Relaxed surfaces of Sr4IrO6 (R-3c)

Miller indices refer to the conventional cell with roughly a = 9.7 Å, c = 11.9 Å. A slab's termination, or an adsorbate's site, needn't be the most stable one. Unless it was free, the lattice is the bulk crystal's, which may come from another functional.

A (22-43) slab (10 Ir, 60 O and 40 Sr atoms, net moment 12 μB), relaxed in r2SCAN with the first 38 atoms held:
110
Lattice="9.7057 0 0 4.7564 16.0916 0 0 0 25.2922" pbc="T T F"
Ir 4.805 1.494 10.829
Sr 10.287 3.43 10.792
O 9.703 6.123 10.816
O 4.663 12.957 10.842
Sr 7.159 13.639 10.792
O 6.53 0.395 10.893
Sr 7.207 5.441 10.865
O 10.709 10.454 10.929
Sr 13.784 15.65 10.866
O 6.481 8.097 11.057
O 8.462 15.899 11.098
Sr 5.386 10.478 11.268
Sr 12.012 12.503 11.335
O 9.655 13.172 11.292
Ir 4.756 7.356 11.872
Sr 7.207 2.209 12.409
O 9.564 1.541 12.451
Sr 4.127 4.234 12.476
O 5.808 14.905 12.646
O 3.032 6.615 12.686
O 8.51 4.258 12.815
O 4.85 1.756 12.902
O 9.516 8.589 12.928
Sr 12.012 9.271 12.878
Ir 4.708 13.218 12.915
O 12.689 14.317 12.85
Sr 10.191 15.153 12.878
Sr 2.354 1.073 12.951
O 5.856 6.087 13.015
Sr 8.931 11.283 12.952
O 6.433 12.119 12.979
O 1.628 3.729 13.143
O 3.609 11.531 13.183
Sr 10.239 6.111 13.354
Sr 7.159 8.136 13.421
O 4.802 8.804 13.378
Ir 9.609 2.988 13.958
Sr 7.111 13.933 14.495
O 12.094 15.773 7.186
Sr 7.402 11.254 7.972
Ir 13.697 15.86 7.982
O 9.54 10.414 8.383
O 5.123 10.476 8.496
Sr 4.2 12.83 8.489
O 10.611 7.614 8.686
O 8.571 13.203 8.709
O 4.786 1.366 8.771
Sr 7.328 2.156 8.753
O 7.859 6.912 8.78
Sr 11.829 9.839 8.795
Ir 9.571 5.909 8.879
Sr 5.617 7.943 8.894
O 5.583 14.9 8.852
Sr 2.371 0.657 9.036
Sr 3.945 3.888 9.026
O 1.632 4.818 8.963
O 11.533 12.489 8.991
Sr 10.385 14.878 8.958
O 8.526 4.236 9.107
O 9.705 1.237 9.194
Ir 9.641 11.836 9.751
O 4.692 5.936 10.261
Sr 2.356 6.661 10.309
Sr 8.93 8.705 10.293
O 7.826 11.101 10.435
O 5.85 3.223 10.591
O 3.006 2.533 10.732
O 3.715 8.666 10.657
O 9.396 13.269 14.51
Sr 13.727 15.874 14.649
O 7.881 2.159 14.732
O 10.719 10.51 14.804
O 7.819 9.938 14.894
Sr 5.338 10.778 14.919
O 8.473 15.997 14.892
O 4.709 4.216 15.024
Sr 7.237 4.967 15.034
Ir 9.588 8.854 15.012
Sr 11.914 12.784 15.003
O 4.762 13.429 14.971
Sr 3.983 7.063 15.123
O 11.315 7.782 15.065
O 0.98 1.677 15.157
O 8.497 7.147 15.237
O 11.268 15.294 15.386
Sr 2.284 3.71 15.516
Sr 5.495 1.655 15.58
O 9.673 4.407 15.571
Ir 9.45 14.675 16.086
O 4.458 9.024 16.356
Sr 8.744 11.479 16.629
Sr 10.364 6.556 16.829
O 7.594 14.191 16.821
Sr 8.732 2.378 16.926
Ir 4.781 4.486 16.938
O 2.992 5.526 16.891
O 5.74 6.109 16.855
Sr 2.398 0.474 17.046
O 6.531 3.489 16.998
O 9.64 9.05 17.047
Sr 12.123 9.983 16.951
Sr 6.701 8.73 17.081
O 10.218 13.336 17.13
O 3.804 2.848 17.204
O 6.516 11.128 17.2
O 12.807 12.348 17.227
O 14.048 16.051 17.297
Sr 5.34 13.132 17.401
O 9.639 16.077 17.414
Sr 11.972 14.842 17.786

A (10-14) slab (8 Ir, 48 O and 32 Sr atoms, net moment 12 μB), relaxed in r2SCAN with the first 34 atoms held:
88
Lattice="9.6806 0 0 0 12.0071 0 0 0 26.6239" pbc="T T F"
Sr 1.762 4.257 11.271
O 6.478 4.823 11.258
Sr 7.918 10.261 11.271
O 3.202 10.827 11.258
O 3.821 5.854 11.631
O 5.86 11.857 11.631
Sr 3.546 1.204 12.288
Sr 9.645 1.204 12.288
Ir 4.84 4.205 12.288
Sr 0.036 7.207 12.288
Sr 6.135 7.207 12.288
Ir 4.84 10.209 12.288
O 5.86 2.557 12.945
O 3.821 8.561 12.945
O 3.202 3.588 13.319
Sr 7.918 4.154 13.305
O 6.478 9.591 13.319
Sr 1.762 10.157 13.305
O 0.657 5.139 13.446
O 9.023 11.143 13.446
O 5.498 5.314 13.933
O 4.183 11.317 13.933
Sr 6.603 0.295 14.074
O 1.638 0.862 14.06
Sr 3.078 6.299 14.074
O 8.042 6.865 14.06
O 8.661 1.892 14.434
O 1.02 7.895 14.434
Ir 0 0.244 15.091
Sr 1.295 3.246 15.091
Sr 4.876 3.246 15.091
Ir 0 6.247 15.091
Sr 4.804 9.249 15.091
Sr 8.386 9.249 15.091
Sr 7.869 0.626 7.832
Sr 1.812 6.63 7.832
O 0.768 1.096 7.993
O 8.913 7.1 7.993
O 5.463 1.046 8.456
O 4.218 7.049 8.456
Sr 3 2.161 8.615
O 8.13 2.901 8.567
Sr 6.68 8.164 8.615
O 1.55 8.904 8.567
O 1.274 3.906 8.833
O 8.406 9.91 8.833
Ir 0.102 2.246 9.461
Sr 4.863 5.118 9.503
Sr 8.701 5.114 9.456
Ir 9.579 8.249 9.461
Sr 0.98 11.118 9.456
Sr 4.818 11.122 9.503
O 8.645 0.602 10.13
O 1.036 6.606 10.13
Sr 6.573 2.126 10.517
Sr 3.107 8.129 10.517
O 1.693 1.519 10.565
O 4.163 3.122 10.617
O 7.987 7.523 10.565
O 5.517 9.125 10.617
O 9.136 3.29 11.142
O 0.545 9.294 11.142
O 5.53 1.07 15.924
O 8.635 4.614 15.866
O 4.15 7.073 15.924
O 1.046 10.617 15.866
Sr 3.13 0.317 16.131
Sr 6.55 6.32 16.131
O 1.55 5.651 16.276
O 8.131 11.655 16.276
O 0.586 1.396 16.7
Sr 7.745 2.346 16.7
O 9.095 7.4 16.7
Sr 1.935 8.35 16.7
O 3.294 3.162 16.973
O 6.387 9.165 16.973
O 5.803 4.09 17.253
O 3.877 10.094 17.253
Sr 3.78 5.579 17.823
Sr 5.9 11.582 17.823
Sr 9.454 5.504 17.89
Sr 0.226 11.508 17.89
Ir 4.791 2.576 18.105
Ir 4.89 8.58 18.105
O 3.893 0.999 18.487
O 5.788 7.002 18.487
O 6.443 1.862 18.729
O 3.238 7.865 18.729

A (11-23) slab (8 Ir, 48 O and 32 Sr atoms, net moment 8 μB), relaxed in r2SCAN with the first 34 atoms held:
88
Lattice="6.8541 0 0 -0.1039 15.4231 0 0 0 27.9515" pbc="T T F"
Sr 1.658 2.466 11.801
O 3.766 1.26 12.129
Sr 5.061 3.691 12.229
Sr 0.666 9.336 12.225
O 1.787 11.849 12.435
Sr 2.465 14.389 12.518
Sr 4.08 10.57 12.648
Ir 6.7 12.48 12.583
O 4.758 13.11 12.731
Sr 5.983 0.2 12.941
Sr 1.588 5.845 12.937
O 2.884 8.276 13.037
Sr 4.991 7.07 13.365
O 2.832 3.627 13.623
O 1.398 1.147 13.863
O 6.321 10.968 13.886
Ir 3.334 1.707 14.124
O 6.221 5.079 14.088
O 0.342 13.758 14.159
O 5.269 2.267 14.384
O 0.242 7.869 14.361
O 3.731 15.21 14.625
Sr 1.572 11.766 14.883
O 3.679 10.561 15.21
Sr 0.684 3.213 15.306
Sr 4.975 12.991 15.311
O 1.805 5.727 15.516
Sr 2.483 8.267 15.6
Sr 4.098 4.448 15.729
Ir 6.718 6.357 15.665
O 4.776 6.987 15.813
Sr 5.897 9.501 16.023
Sr 1.502 15.146 16.019
O 2.901 2.154 16.119
O 4.189 12.301 8.08
O 1.435 13.561 8.073
Ir 3.256 13.834 8.328
O 0.57 4.946 8.385
Sr 1.784 8.225 8.417
O 0.376 9.904 8.504
O 5.026 14.892 8.607
O 3.974 7.43 9.044
Sr 0.568 0.106 9.119
Sr 5.063 9.879 9.165
O 1.955 2.682 9.38
Sr 2.851 5.073 9.403
Ir 0.092 3.468 9.474
Sr 4.199 1.519 9.563
O 5.014 3.991 9.597
Sr 1.393 11.625 9.71
O 2.768 14.875 9.878
Sr 6.013 6.348 9.961
Sr 5.057 13.24 10.327
O 2.855 9.703 10.438
O 6.422 1.821 10.724
O 1.45 7.237 10.661
Ir 3.36 7.844 11.011
O 6.151 11.217 11.038
O 0.365 4.433 11.217
O 5.271 8.418 11.344
O 0.222 14.041 11.325
O 3.836 5.908 11.555
Sr 5.017 0.96 16.379
O 2.717 12.999 16.675
O 1.27 10.472 16.877
O 6.348 4.805 17.101
O 0.421 7.567 17.112
O 6.186 14.468 17.064
Ir 3.205 11.059 17.212
O 0.217 1.707 17.522
O 3.811 9.249 17.649
O 5.112 11.683 17.664
Sr 1.733 5.608 18.118
O 3.552 4.022 18.293
Sr 0.514 12.535 18.318
Sr 4.963 7.079 18.436
Sr 2.476 1.889 18.516
O 1.555 14.92 18.644
Ir 6.596 0.069 18.796
O 4.695 0.877 18.823
Sr 5.645 3.281 18.821
Sr 3.763 13.744 18.818
Sr 1.424 8.967 18.979
O 2.601 11.504 19.158
O 2.817 7.168 19.357
O 6.143 8.63 19.767
Sr 4.602 10.211 19.773
O 6.022 14.119 19.946

A (21-34) slab (10 Ir, 60 O and 40 Sr atoms, net moment 9.5 μB), relaxed in r2SCAN:
110
Lattice="6.8541 0 0 -0.1217 21.7646 0 0 0 27.6184" pbc="T T F"
O 6.083 18.645 8.073
O 0.242 21.504 8.649
Sr 0.814 16.965 8.868
Sr 1.606 13.174 9.106
O 2.901 15.568 9.091
Sr 1.737 3.305 9.281
O 1.422 8.419 9.284
O 2.568 10.95 9.326
Sr 4.952 14.383 9.318
Sr 4.034 18.131 9.343
O 1.756 19.162 9.326
O 3.784 2.374 9.518
Ir 6.635 19.871 9.467
Ir 3.148 9.046 9.618
O 6.261 12.447 9.78
O 4.727 20.461 9.765
Sr 2.482 21.608 9.756
O 3.728 7.057 9.907
O 4.948 9.646 9.871
Sr 4.74 4.841 10.273
Sr 5.828 1.011 10.383
O 0.146 15.142 10.359
Sr 0.463 10.365 10.643
O 6.252 18.217 10.646
O 1.239 1.946 11.082
O 2.58 4.457 11.19
Sr 1.611 6.803 11.232
O 0.271 20.877 11.261
Sr 4.037 11.541 11.384
O 1.797 12.841 11.427
O 2.842 9.181 11.524
Ir 3.229 2.469 11.577
Ir 6.652 13.426 11.558
Sr 5.082 8.002 11.653
O 4.675 14.014 11.659
Sr 1.468 18.855 11.748
Sr 2.428 15.284 11.803
O 3.571 17.606 11.764
O 3.785 0.473 11.9
O 5.183 3.053 12
O 6.183 5.86 11.966
Sr 4.914 19.948 12.315
Sr 5.806 16.39 12.38
O 6.238 11.7 12.655
O 0.298 8.572 12.763
Sr 0.583 3.775 12.948
Sr 1.543 0.27 13.282
O 0.243 14.368 13.346
O 1.212 17.183 13.471
O 2.775 2.598 13.624
Sr 4 4.905 13.586
O 1.784 6.181 13.639
O 2.662 19.703 13.673
Ir 6.649 6.822 13.809
Sr 1.496 12.23 13.759
Ir 3.161 17.704 13.809
Sr 4.949 1.414 13.859
O 3.66 15.706 13.946
O 4.66 7.463 13.98
Sr 2.444 8.739 14.033
O 3.67 11.046 13.994
O 5.111 18.225 14.147
Sr 4.901 13.373 14.337
O 6.08 21.04 14.272
Sr 5.862 9.869 14.67
O 6.146 5.072 14.856
O 0.206 1.943 14.963
Sr 0.516 19.018 15.239
Sr 1.409 15.46 15.303
O 1.261 10.591 15.618
O 0.262 7.784 15.653
O 2.659 13.171 15.719
Sr 3.895 20.125 15.816
Sr 4.855 16.554 15.871
O 2.752 17.803 15.855
Sr 1.363 5.642 15.966
Ir 3.216 11.175 16.042
O 1.648 21.395 15.96
Ir 6.646 0.218 16.06
O 3.603 4.462 16.094
O 4.648 0.803 16.192
Sr 2.407 2.103 16.234
Sr 4.833 6.841 16.386
O 3.864 9.187 16.429
O 6.051 14.531 16.357
O 5.205 11.698 16.536
Sr 5.982 3.279 16.976
O 0.07 17.192 16.973
Sr 0.616 12.633 17.235
Sr 1.705 8.803 17.345
O 6.177 20.266 17.26
O 1.496 3.998 17.748
O 2.716 6.586 17.712
O 0.183 1.197 17.839
Sr 3.84 13.8 17.862
O 1.595 14.947 17.853
Ir 3.296 4.598 18.001
O 2.661 11.27 18.101
Ir 6.542 15.537 18.152
O 3.877 2.694 18.292
O 5.022 5.225 18.334
Sr 4.707 10.339 18.338
O 4.567 16.246 18.293
Sr 2.288 17.278 18.275
Sr 1.371 21.025 18.301
Sr 4.839 0.47 18.512
O 3.422 19.84 18.527
Sr 5.509 18.443 18.75
O 6.081 13.905 18.969
O 0.239 16.764 19.545

A (01-11) slab (10 Ir, 60 O and 40 Sr atoms, net moment 12 μB), relaxed in r2SCAN with the first 38 atoms held:
110
Lattice="9.7985 0 0 -4.8358 14.5173 0 0 0 26.9527" pbc="T T F"
O 1.468 2.382 11.443
Sr -3.272 11.885 11.387
Ir -0.168 12.85 11.734
O 3.032 8.801 12.024
Sr 2.936 13.815 12.08
Sr -0.197 3.958 12.332
Sr 3.369 3.99 12.305
O -1.25 6.183 12.28
O -0.83 11.007 12.326
O 4.105 11.473 12.297
O 8.542 1.75 12.382
Sr -1.997 8.653 12.52
O -1.873 13.698 12.594
Ir 4.701 9.62 12.879
O 1.477 5.543 13.163
Sr 1.601 10.588 13.238
Sr 4.637 0.765 13.426
O 5.697 2.973 13.375
O 0.434 8.234 13.431
Sr 1.071 0.733 13.453
O 5.298 7.767 13.46
O 0.854 13.057 13.477
Sr 6.466 5.426 13.677
O -3.428 10.439 13.733
Ir -0.228 6.39 14.024
O 2.972 2.341 14.314
Sr 2.876 7.355 14.37
O -0.89 4.547 14.616
O 4.044 5.013 14.587
Sr -1.527 12.047 14.595
Sr 4.706 12.016 14.622
O 3.653 14.24 14.57
O 3.646 9.807 14.672
Sr 7.741 2.193 14.81
O -1.933 7.238 14.884
Ir 4.641 3.16 15.169
Sr 1.541 4.128 15.528
O -3.419 13.6 15.453
Sr 4.517 2.767 7.331
O 3.199 4.538 7.643
Sr 2.676 6.811 8.012
O -1.192 9.61 8.033
O 2.485 12.33 8.253
O 6.081 3.969 8.36
Sr 4.661 13.554 8.593
O 1.449 8.825 8.671
Sr 6.309 9.269 8.717
O 4.966 6.808 8.751
Ir -0.361 8.093 8.787
O 0.879 1.286 8.92
Sr 0.42 11.114 8.877
O 0.326 6.307 9.048
O 5.487 11.444 9.148
Sr 1.26 14.045 9.091
Sr 1.422 3.712 9.214
Ir 4.495 4.794 9.304
Sr 7.65 5.39 9.494
O 3.999 2.793 9.723
O 7.941 0.666 9.784
O -1.948 7.746 9.752
O -0.997 12.87 9.903
O -0.934 3.398 10.086
Sr 3.4 10.671 10.07
O 2.894 5.609 10.327
Sr 2.787 0.585 10.38
Ir -0.24 1.524 10.574
Sr 6.461 2.53 10.85
O 1.5 12.023 10.932
O 5.624 4.921 11.039
Sr 4.744 7.196 11.102
O -4.442 14.182 11.132
O 5.362 0.24 11.241
O 5.759 9.408 11.153
Sr 1.211 7.178 11.334
Sr 5.965 8.847 15.638
O 5.317 1.316 15.703
O 0.859 6.646 15.723
Sr -0.237 8.834 15.726
O 0.828 11.033 15.693
O 0.323 1.791 15.88
O 6.272 4.036 15.984
Sr 1.502 13.51 15.954
Ir 4.676 14.455 16.365
Sr 2.817 0.819 16.599
O -1.858 10.398 16.622
O -0.84 13.116 16.825
Sr -1.496 5.285 16.902
O 3.765 7.795 16.924
O 4.109 12.533 16.907
O 3.643 3.168 16.973
Sr 4.529 5.363 17.127
Sr 2.863 10.264 17.116
O 7.83 0.736 17.321
Ir -0.155 11.306 17.498
O 0.717 4.711 17.749
Sr -3.168 12.27 17.7
Sr 6.049 2.317 17.87
O 5.362 9.769 17.924
O 0.48 9.244 18.031
O 0.689 0.043 18.141
Sr 1.579 6.904 18.143
O 1.501 12.148 18.171
Sr -0.1 2.55 18.353
O 7.703 3.677 18.523
Ir 4.828 8.02 18.669
Sr 3.29 13.477 18.866
Sr -1.868 9.332 18.975
O -1.277 11.538 19.066
O 3.777 6.556 19.168
O 6.029 8.152 19.99

A (01-11) slab (10 Ir, 60 O and 40 Sr atoms, net moment 14 μB), relaxed in r2SCAN with the first 38 atoms held:
110
Lattice="9.7985 0 0 -4.8358 14.5173 0 0 0 26.9527" pbc="T T F"
O 1.468 2.382 11.443
Sr -3.272 11.885 11.387
Ir -0.168 12.85 11.734
O 3.032 8.801 12.024
Sr 2.936 13.815 12.08
Sr -0.197 3.958 12.332
Sr 3.369 3.99 12.305
O -1.25 6.183 12.28
O -0.83 11.007 12.326
O 4.105 11.473 12.297
O 8.542 1.75 12.382
Sr -1.997 8.653 12.52
O -1.873 13.698 12.594
Ir 4.701 9.62 12.879
O 1.477 5.543 13.163
Sr 1.601 10.588 13.238
Sr 4.637 0.765 13.426
O 5.697 2.973 13.375
O 0.434 8.234 13.431
Sr 1.071 0.733 13.453
O 5.298 7.767 13.46
O 0.854 13.057 13.477
Sr 6.466 5.426 13.677
O -3.428 10.439 13.733
Ir -0.228 6.39 14.024
O 2.972 2.341 14.314
Sr 2.876 7.355 14.37
O -0.89 4.547 14.616
O 4.044 5.013 14.587
Sr -1.527 12.047 14.595
Sr 4.706 12.016 14.622
O 3.653 14.24 14.57
O 3.646 9.807 14.672
Sr 7.741 2.193 14.81
O -1.933 7.238 14.884
Ir 4.641 3.16 15.169
Sr 1.541 4.128 15.528
O -3.419 13.6 15.453
Sr 4.542 2.782 7.319
O 3.207 4.536 7.642
Sr 2.689 6.806 8.024
O -1.193 9.61 8.032
O 2.48 12.334 8.255
O 6.102 3.941 8.389
Sr 4.653 13.549 8.587
O 1.452 8.829 8.657
Sr 6.311 9.26 8.721
O 4.983 6.805 8.759
Ir -0.356 8.095 8.785
O 0.867 1.284 8.922
Sr 0.42 11.114 8.872
O 0.328 6.309 9.045
Sr 1.256 14.054 9.085
Sr 1.436 3.714 9.212
O 5.484 11.442 9.151
Ir 4.498 4.787 9.312
Sr 7.649 5.395 9.504
O 3.994 2.781 9.719
O 7.939 0.657 9.784
O -1.937 7.753 9.763
O -1.001 12.868 9.911
O -0.925 3.387 10.088
Sr 3.399 10.666 10.071
O 2.888 5.616 10.329
Sr 2.788 0.594 10.374
Ir -0.24 1.522 10.577
Sr 6.455 2.535 10.836
O 1.494 12.019 10.936
O 5.628 4.921 11.052
Sr 4.74 7.19 11.105
O -4.444 14.188 11.133
O 5.36 0.233 11.239
O 5.757 9.408 11.156
Sr 1.205 7.174 11.337
Sr 5.972 8.849 15.611
O 5.315 1.308 15.706
O 0.863 6.648 15.734
Sr -0.237 8.817 15.729
O 0.813 11.034 15.716
O 0.335 1.798 15.886
O 6.271 4.039 15.988
Sr 1.519 13.529 15.957
Ir 4.68 14.449 16.373
Sr 2.805 0.833 16.597
O -1.855 10.395 16.624
O -0.83 13.098 16.829
Sr -1.479 5.276 16.902
O 3.737 7.801 16.916
O 4.117 12.507 16.919
O 3.645 3.167 16.974
Sr 4.524 5.353 17.126
Sr 2.859 10.279 17.104
O 7.831 0.729 17.329
Ir -0.156 11.3 17.506
Sr -3.169 12.281 17.694
O 0.742 4.716 17.763
Sr 6.058 2.318 17.872
O 5.426 9.767 17.945
O 0.469 9.268 18.035
O 0.703 0.038 18.166
Sr 1.603 6.896 18.157
O 1.499 12.15 18.171
Sr -0.082 2.541 18.351
O 7.721 3.671 18.514
Ir 4.791 8.062 18.646
Sr 3.31 13.483 18.869
Sr -1.937 9.308 18.995
O -1.247 11.508 19.065
O 3.869 6.528 19.203
O 5.955 8.188 20.05
